Relaxed structures: P63/mmc Tb(0001) on R-3m Ba3Nb2O8(0001)

3 cells of Tb(0001) on 1 of Ba3Nb2O8(0001), with [01-10] along [1-210]; the film is strained by −4.6% and −4.6% in the plane and +3.8% along its normal. The learned potential PET-MAD placed the film on the substrate, for up to three pairs of terminations. DFT then relaxed up to 6 Å on each side of the interface, with the rest of the substrate held and the rest of the film rigid, and the same atoms of each slab alone.

The interface (9 Ba, 6 Nb, 24 O and 15 Tb atoms), relaxed in r2SCAN+rVV10:
54
Lattice="6.0061 0 0 -3.003 5.2014 0 0 0 48" pbc="T T F"
Ba 3 5.2 7.099
O 2.592 0.048 7.677
O 4.671 2.223 7.691
O 1.748 2.94 7.701
Nb 3.003 1.732 8.311
O -2.994 5.19 9.534
Ba -0.007 3.478 9.749
O 3.01 1.703 10.157
Nb 0 0 11.38
O 0 1.741 11.994
O -1.495 4.331 11.994
O 1.495 4.331 11.994
Ba 3.003 1.734 12.691
Ba 0 3.468 14.086
O 1.508 0.871 14.782
O 4.498 0.871 14.782
O 3.003 3.46 14.782
Nb 0 0 15.407
O 0 3.468 16.646
Ba 3.003 1.734 16.946
O 0 0 17.246
Nb 0 3.468 18.486
O 3.003 0.007 19.111
O 1.508 2.597 19.111
O 4.498 2.597 19.111
Ba 0 0 19.807
Ba 3.003 1.734 21.202
O 0 1.726 21.898
O -1.508 4.338 21.898
O 1.508 4.338 21.898
Nb -0.002 3.468 22.586
Ba 0.001 0.084 23.927
O 1.522 2.542 24.063
O 4.482 2.548 24.06
Nb 3.011 1.934 25.134
Ba 0.004 3.617 26.077
O 1.664 0.957 26.447
O 4.397 1.007 26.45
O 2.991 3.453 26.465
Tb 0.01 0.142 27.723
Tb 3.016 1.808 28.19
Tb 0.068 3.492 29.501
Tb 3.778 3.675 31.436
Tb 4.132 0.378 31.48
Tb 1.143 1.717 31.58
Tb 0.037 0.218 34.327
Tb 3.04 1.952 34.327
Tb 0.037 3.686 34.327
Tb 4.038 0.21 37.293
Tb 1.035 1.944 37.293
Tb -1.968 3.678 37.293
Tb 0.036 0.207 40.131
Tb 3.039 1.94 40.131
Tb 0.036 3.674 40.131

The slab of R-3m Ba3Nb2O8(0001) alone (9 Ba, 6 Nb and 24 O atoms), relaxed in r2SCAN+rVV10:
39
Lattice="6.0061 0 0 -3.003 5.2014 0 0 0 33.6" pbc="T T F"
Ba 3 5.2 6.953
O 2.592 0.048 7.531
O 4.671 2.223 7.545
O 1.748 2.94 7.555
Nb 3.003 1.732 8.165
O -2.994 5.19 9.387
Ba -0.007 3.478 9.603
O 3.01 1.703 10.011
Nb 0 0 11.234
O 0 1.741 11.848
O -1.495 4.331 11.848
O 1.495 4.331 11.848
Ba 3.003 1.734 12.545
Ba 0 3.468 13.939
O 1.508 0.871 14.636
O 4.498 0.871 14.636
O 3.003 3.46 14.636
Nb 0 0 15.261
O 0 3.468 16.5
Ba 3.003 1.734 16.8
O 0 0 17.1
Nb 0 3.468 18.34
O 3.003 0.007 18.965
O 1.508 2.597 18.965
O 4.498 2.597 18.965
Ba 0 0 19.661
Ba 3.003 1.734 21.056
O 0 1.726 21.752
O -1.508 4.338 21.752
O 1.508 4.338 21.752
Nb -0.002 3.468 22.364
O 3.132 1.819 23.604
Ba 2.967 5.146 23.978
O 0.035 3.535 24.207
Nb 3.022 1.727 25.444
O 1.327 1.239 25.996
O 4.255 0.519 26.099
O 3.41 3.396 26.13
Ba 0.014 3.443 26.634

The strained slab of P63/mmc Tb(0001) alone (15 Tb atoms), relaxed in r2SCAN+rVV10:
15
Lattice="6.0061 0 0 -3.003 5.2014 0 0 0 25.6" pbc="T T F"
Tb -0.03 0.097 7.056
Tb 2.973 1.831 7.056
Tb -0.03 3.565 7.056
Tb 3.974 0.101 9.876
Tb 0.971 1.834 9.876
Tb -2.032 3.568 9.876
Tb -0.027 0.108 12.798
Tb 2.977 1.842 12.798
Tb -0.026 3.576 12.798
Tb 3.974 0.1 15.764
Tb 0.971 1.834 15.764
Tb -2.032 3.568 15.764
Tb -0.028 0.097 18.602
Tb 2.976 1.83 18.602
Tb -0.027 3.564 18.602
